Relaxed structures from a DFT study of cyclo[CCHCHCHCHCH] adsorbed on Al-terminated γ-TiAl(110)

They can include metastable forms and reference structures, such as a clean host or a free molecule. Learned potentials proposed many of the starting structures, and made any amorphous part.

A slab (Al48C6H5Ti36), relaxed in rev-vdW-DF2 with the first 48 atoms held:
95
Lattice="12.1905 0 0 -4.0635 11.2331 0 0 0 27.5" pbc="T T F"
Al 0 1.404 6
Al 4.064 1.404 6
Al 8.127 1.404 6
Al 0 4.212 6
Al 4.064 4.212 6
Al 8.127 4.212 6
Al 0 7.021 6
Al 4.064 7.021 6
Al 8.127 7.021 6
Al 0 9.829 6
Al 4.064 9.829 6
Al 8.127 9.829 6
Ti 2.032 0 7.404
Ti 6.095 0 7.404
Ti 10.159 0 7.404
Ti 2.032 2.808 7.404
Ti 6.095 2.808 7.404
Ti 10.159 2.808 7.404
Ti -2.032 5.617 7.404
Ti 2.032 5.617 7.404
Ti 6.095 5.617 7.404
Ti -2.032 8.425 7.404
Ti 2.032 8.425 7.404
Ti 6.095 8.425 7.404
Al 0 1.404 8.808
Al 4.064 1.404 8.808
Al 8.127 1.404 8.808
Al 0 4.212 8.808
Al 4.064 4.212 8.808
Al 8.127 4.212 8.808
Al 0 7.021 8.808
Al 4.064 7.021 8.808
Al 8.127 7.021 8.808
Al 0 9.829 8.808
Al 4.064 9.829 8.808
Al 8.127 9.829 8.808
Ti 2.032 0 10.212
Ti 6.095 0 10.212
Ti 10.159 0 10.212
Ti 2.032 2.808 10.212
Ti 6.095 2.808 10.212
Ti 10.159 2.808 10.212
Ti -2.032 5.617 10.212
Ti 2.032 5.617 10.212
Ti 6.095 5.617 10.212
Ti -2.032 8.425 10.212
Ti 2.032 8.425 10.212
Ti 6.095 8.425 10.212
Al 0.001 1.411 11.638
Al 4.062 1.391 11.622
Al 8.127 1.411 11.638
Al 0.005 4.213 11.642
Al 4.063 4.213 11.637
Al 8.121 4.212 11.643
Al 0 7.015 11.638
Al 4.065 7.034 11.622
Al 8.126 7.014 11.638
Al -0.003 9.823 11.633
Al 4.067 9.835 11.633
Al 8.127 9.829 11.634
Ti 2.059 2.805 13.04
Ti 6.063 2.804 13.042
Ti 2.061 5.622 13.038
Ti 6.066 5.62 13.043
Ti 2.03 8.429 13.039
Ti 6.102 8.43 13.042
Ti -2.039 11.229 13.042
Ti 2.033 11.231 13.04
Ti 10.164 0.011 13.051
Ti 10.159 2.818 13.071
Ti 10.158 5.607 13.071
Ti -2.037 8.414 13.05
Al 4.063 1.373 14.349
Al 4.064 7.052 14.348
Al 0.017 1.414 14.372
Al 8.112 1.411 14.369
Al 0.053 4.214 14.381
Al 8.074 4.211 14.383
Al 0.015 7.015 14.368
Al 8.111 7.012 14.372
Al -0.004 9.821 14.362
Al 4.067 9.838 14.362
Al 8.127 9.829 14.37
Al 4.064 4.213 14.668
C 4.03 4.214 16.663
H 2.005 4.974 16.827
H 6.05 3.456 16.903
C 5.142 3.793 17.416
C 2.892 4.634 17.375
C 5.119 3.789 18.812
C 2.859 4.634 18.77
H 1.961 4.967 19.295
H 5.996 3.455 19.372
C 3.976 4.21 19.493
H 3.954 4.208 20.584

A slab (Al48C6H5Ti36), relaxed in rev-vdW-DF2 with the first 48 atoms held:
95
Lattice="12.1905 0 0 -4.0635 11.2331 0 0 0 27.5" pbc="T T F"
Al 0 1.404 6
Al 4.064 1.404 6
Al 8.127 1.404 6
Al 0 4.212 6
Al 4.064 4.212 6
Al 8.127 4.212 6
Al 0 7.021 6
Al 4.064 7.021 6
Al 8.127 7.021 6
Al 0 9.829 6
Al 4.064 9.829 6
Al 8.127 9.829 6
Ti 2.032 0 7.404
Ti 6.095 0 7.404
Ti 10.159 0 7.404
Ti 2.032 2.808 7.404
Ti 6.095 2.808 7.404
Ti 10.159 2.808 7.404
Ti -2.032 5.617 7.404
Ti 2.032 5.617 7.404
Ti 6.095 5.617 7.404
Ti -2.032 8.425 7.404
Ti 2.032 8.425 7.404
Ti 6.095 8.425 7.404
Al 0 1.404 8.808
Al 4.064 1.404 8.808
Al 8.127 1.404 8.808
Al 0 4.212 8.808
Al 4.064 4.212 8.808
Al 8.127 4.212 8.808
Al 0 7.021 8.808
Al 4.064 7.021 8.808
Al 8.127 7.021 8.808
Al 0 9.829 8.808
Al 4.064 9.829 8.808
Al 8.127 9.829 8.808
Ti 2.032 0 10.212
Ti 6.095 0 10.212
Ti 10.159 0 10.212
Ti 2.032 2.808 10.212
Ti 6.095 2.808 10.212
Ti 10.159 2.808 10.212
Ti -2.032 5.617 10.212
Ti 2.032 5.617 10.212
Ti 6.095 5.617 10.212
Ti -2.032 8.425 10.212
Ti 2.032 8.425 10.212
Ti 6.095 8.425 10.212
Al 0.001 1.4 11.635
Al 4.066 1.419 11.645
Al 8.124 1.397 11.634
Al -0.015 4.2 11.616
Al 4.065 4.223 11.635
Al 8.141 4.201 11.616
Al -0.013 7.032 11.617
Al 8.141 7.034 11.617
Al 0.002 9.837 11.634
Al 4.06 9.817 11.643
Al 8.127 9.834 11.635
Al 4.061 7.004 11.659
Ti 6.094 0.002 13.048
Ti 10.155 2.791 13.033
Ti -2.032 5.617 13.03
Ti 1.933 5.61 12.978
Ti 6.194 5.615 12.977
Ti -2.027 8.443 13.037
Ti 2.04 0.009 13.053
Ti 2.028 2.823 13.059
Ti 6.104 2.821 13.058
Ti 2.022 8.415 13.055
Ti 6.1 8.413 13.055
Ti 6.088 11.226 13.05
Al -0.004 1.402 14.365
Al 4.071 1.422 14.382
Al 8.127 1.402 14.368
Al -0.025 4.205 14.354
Al 4.066 4.222 14.402
Al 8.15 4.207 14.355
Al -0.013 7.024 14.359
Al 8.143 7.028 14.355
Al 0.003 9.834 14.369
Al 4.056 9.818 14.376
Al 8.129 9.832 14.364
Al 4.059 7.018 14.469
C 4.07 5.749 16.142
H 6.23 5.709 16.335
H 1.913 5.664 16.352
C 5.281 5.527 16.847
C 2.87 5.502 16.856
C 2.877 5.054 18.175
C 5.294 5.079 18.165
H 1.933 4.87 18.692
H 6.247 4.916 18.674
C 4.091 4.834 18.83
H 4.099 4.473 19.86

A slab (Al48C6H5Ti36), relaxed in rev-vdW-DF2 with the first 48 atoms held:
95
Lattice="12.1905 0 0 -4.0635 11.2331 0 0 0 27.5" pbc="T T F"
Al 0 1.404 6
Al 4.064 1.404 6
Al 8.127 1.404 6
Al 0 4.212 6
Al 4.064 4.212 6
Al 8.127 4.212 6
Al 0 7.021 6
Al 4.064 7.021 6
Al 8.127 7.021 6
Al 0 9.829 6
Al 4.064 9.829 6
Al 8.127 9.829 6
Ti 2.032 0 7.404
Ti 6.095 0 7.404
Ti 10.159 0 7.404
Ti 2.032 2.808 7.404
Ti 6.095 2.808 7.404
Ti 10.159 2.808 7.404
Ti -2.032 5.617 7.404
Ti 2.032 5.617 7.404
Ti 6.095 5.617 7.404
Ti -2.032 8.425 7.404
Ti 2.032 8.425 7.404
Ti 6.095 8.425 7.404
Al 0 1.404 8.808
Al 4.064 1.404 8.808
Al 8.127 1.404 8.808
Al 0 4.212 8.808
Al 4.064 4.212 8.808
Al 8.127 4.212 8.808
Al 0 7.021 8.808
Al 4.064 7.021 8.808
Al 8.127 7.021 8.808
Al 0 9.829 8.808
Al 4.064 9.829 8.808
Al 8.127 9.829 8.808
Ti 2.032 0 10.212
Ti 6.095 0 10.212
Ti 10.159 0 10.212
Ti 2.032 2.808 10.212
Ti 6.095 2.808 10.212
Ti 10.159 2.808 10.212
Ti -2.032 5.617 10.212
Ti 2.032 5.617 10.212
Ti 6.095 5.617 10.212
Ti -2.032 8.425 10.212
Ti 2.032 8.425 10.212
Ti 6.095 8.425 10.212
Al 0 1.405 11.637
Al 4.059 1.405 11.642
Al 8.133 1.404 11.643
Al 0.001 4.225 11.623
Al 4.063 4.207 11.638
Al 8.128 4.205 11.638
Al 0.002 7.027 11.633
Al 4.064 7.021 11.634
Al 8.124 7.015 11.633
Al 0 9.836 11.638
Al 4.065 9.835 11.639
Al 8.126 9.816 11.622
Ti 2.003 2.815 13.039
Ti 10.189 2.811 13.043
Ti 2.038 5.623 13.041
Ti 10.156 5.619 13.04
Ti -2.03 8.423 13.04
Ti 6.09 8.42 13.042
Ti -2.058 11.23 13.037
Ti 6.127 11.229 13.043
Ti 6.094 0.009 13.071
Ti 6.096 2.799 13.071
Ti 6.092 5.606 13.051
Ti 2.035 8.437 13.051
Al 0.003 4.244 14.349
Al 8.125 9.798 14.348
Al 4.01 1.404 14.381
Al 8.179 1.404 14.384
Al 4.048 4.204 14.369
Al 8.143 4.206 14.371
Al 0.002 7.029 14.363
Al 4.063 7.021 14.369
Al 8.125 7.013 14.363
Al -0.017 9.836 14.371
Al 4.079 9.838 14.369
Al -0.003 1.407 14.668
C 0.049 1.361 16.662
H 2.066 2.144 16.83
H 10.233 0.568 16.9
C 11.143 0.899 17.414
C 1.19 1.773 17.375
C 11.183 0.845 18.809
C 1.24 1.723 18.77
H 2.14 2.049 19.296
H 10.318 0.479 19.366
C 0.14 1.256 19.49
H 0.176 1.212 20.58

A slab (Al48C6H5Ti36), relaxed in rev-vdW-DF2 with the first 48 atoms held:
95
Lattice="12.1905 0 0 -4.0635 11.2331 0 0 0 27.5" pbc="T T F"
Al 0 1.404 6
Al 4.064 1.404 6
Al 8.127 1.404 6
Al 0 4.212 6
Al 4.064 4.212 6
Al 8.127 4.212 6
Al 0 7.021 6
Al 4.064 7.021 6
Al 8.127 7.021 6
Al 0 9.829 6
Al 4.064 9.829 6
Al 8.127 9.829 6
Ti 2.032 0 7.404
Ti 6.095 0 7.404
Ti 10.159 0 7.404
Ti 2.032 2.808 7.404
Ti 6.095 2.808 7.404
Ti 10.159 2.808 7.404
Ti -2.032 5.617 7.404
Ti 2.032 5.617 7.404
Ti 6.095 5.617 7.404
Ti -2.032 8.425 7.404
Ti 2.032 8.425 7.404
Ti 6.095 8.425 7.404
Al 0 1.404 8.808
Al 4.064 1.404 8.808
Al 8.127 1.404 8.808
Al 0 4.212 8.808
Al 4.064 4.212 8.808
Al 8.127 4.212 8.808
Al 0 7.021 8.808
Al 4.064 7.021 8.808
Al 8.127 7.021 8.808
Al 0 9.829 8.808
Al 4.064 9.829 8.808
Al 8.127 9.829 8.808
Ti 2.032 0 10.212
Ti 6.095 0 10.212
Ti 10.159 0 10.212
Ti 2.032 2.808 10.212
Ti 6.095 2.808 10.212
Ti 10.159 2.808 10.212
Ti -2.032 5.617 10.212
Ti 2.032 5.617 10.212
Ti 6.095 5.617 10.212
Ti -2.032 8.425 10.212
Ti 2.032 8.425 10.212
Ti 6.095 8.425 10.212
Al 0 1.408 11.635
Al 4.066 1.411 11.635
Al 8.124 1.392 11.643
Al 0.001 4.208 11.635
Al 4.066 4.226 11.645
Al 8.125 4.205 11.634
Al -0.014 7.008 11.616
Al 4.065 7.029 11.633
Al 8.141 7.01 11.616
Al -0.012 9.84 11.618
Al 8.141 9.841 11.617
Al 4.061 9.812 11.66
Ti 2.036 0.016 13.038
Ti 6.094 2.809 13.047
Ti 10.152 2.8 13.05
Ti 10.155 5.599 13.032
Ti -2.032 8.425 13.03
Ti 1.937 8.417 12.98
Ti 6.19 8.422 12.978
Ti 2.039 2.817 13.053
Ti 2.028 5.63 13.058
Ti 6.105 5.628 13.056
Ti 2.023 11.223 13.055
Ti 6.099 11.222 13.055
Al 0.002 1.407 14.365
Al 4.067 1.408 14.369
Al 8.12 1.394 14.375
Al -0.005 4.21 14.365
Al 4.072 4.228 14.382
Al 8.127 4.209 14.368
Al -0.025 7.012 14.353
Al 4.068 7.025 14.398
Al 8.149 7.015 14.355
Al -0.011 9.832 14.36
Al 8.141 9.836 14.356
Al 4.059 9.828 14.479
C 4.074 8.562 16.145
H 1.917 8.448 16.348
H 6.234 8.533 16.343
C 2.875 8.267 16.843
C 5.285 8.314 16.841
C 2.884 7.743 18.133
C 5.3 7.792 18.132
H 1.94 7.521 18.636
H 6.253 7.609 18.633
C 4.098 7.495 18.778
H 4.107 7.073 19.784

A slab (Al48C6H5Ti36), relaxed in rev-vdW-DF2 with the first 48 atoms held:
95
Lattice="12.1905 0 0 -4.0635 11.2331 0 0 0 27.5" pbc="T T F"
Al 0 1.404 6
Al 4.064 1.404 6
Al 8.127 1.404 6
Al 0 4.212 6
Al 4.064 4.212 6
Al 8.127 4.212 6
Al 0 7.021 6
Al 4.064 7.021 6
Al 8.127 7.021 6
Al 0 9.829 6
Al 4.064 9.829 6
Al 8.127 9.829 6
Ti 2.032 0 7.404
Ti 6.095 0 7.404
Ti 10.159 0 7.404
Ti 2.032 2.808 7.404
Ti 6.095 2.808 7.404
Ti 10.159 2.808 7.404
Ti -2.032 5.617 7.404
Ti 2.032 5.617 7.404
Ti 6.095 5.617 7.404
Ti -2.032 8.425 7.404
Ti 2.032 8.425 7.404
Ti 6.095 8.425 7.404
Al 0 1.404 8.808
Al 4.064 1.404 8.808
Al 8.127 1.404 8.808
Al 0 4.212 8.808
Al 4.064 4.212 8.808
Al 8.127 4.212 8.808
Al 0 7.021 8.808
Al 4.064 7.021 8.808
Al 8.127 7.021 8.808
Al 0 9.829 8.808
Al 4.064 9.829 8.808
Al 8.127 9.829 8.808
Ti 2.032 0 10.212
Ti 6.095 0 10.212
Ti 10.159 0 10.212
Ti 2.032 2.808 10.212
Ti 6.095 2.808 10.212
Ti 10.159 2.808 10.212
Ti -2.032 5.617 10.212
Ti 2.032 5.617 10.212
Ti 6.095 5.617 10.212
Ti -2.032 8.425 10.212
Ti 2.032 8.425 10.212
Ti 6.095 8.425 10.212
Al -0.011 1.421 11.647
Al 4.042 1.382 11.602
Al 8.144 1.439 11.627
Al 4.053 4.213 11.612
Al 0.008 7.021 11.622
Al 4.068 7.028 11.609
Al 8.128 6.991 11.648
Al -0.015 9.807 11.623
Al 8.122 9.815 11.633
Al 4.082 9.863 11.624
Al 0.001 4.206 11.653
Al 8.146 4.209 11.74
Ti 10.195 0.057 13.041
Ti 2.061 2.785 13.008
Ti 5.984 2.761 13.03
Ti 2.045 5.635 13.017
Ti 6.07 8.428 13.02
Ti 2.089 8.467 12.994
Ti -2.043 11.186 13.008
Ti 1.972 11.225 13.017
Ti 6.022 5.606 13.058
Ti -2.047 8.363 13.063
Ti -1.912 5.611 13.2
Ti 10.197 2.902 13.351
Al 8.029 1.35 14.263
Al 8.044 6.99 14.342
Al 0.148 7.114 14.307
Al -0.009 9.813 14.339
Al 4.085 9.863 14.337
Al 0.096 1.368 14.372
Al 4.01 1.361 14.354
Al 4.018 4.203 14.367
Al 4.048 7.042 14.352
Al 8.116 9.802 14.351
Al 0.308 4.184 14.508
Al 7.705 4.142 14.586
H 10.053 5.569 15.137
C 10.468 4.497 15.309
C 9.368 3.546 15.509
C 9.574 2.51 16.442
C -0.685 4.55 16.398
H 8.779 1.763 16.593
H -0.221 5.513 16.634
C 10.688 2.436 17.293
C -0.619 3.519 17.338
H 10.775 1.619 18.01
H 0.128 3.579 18.133
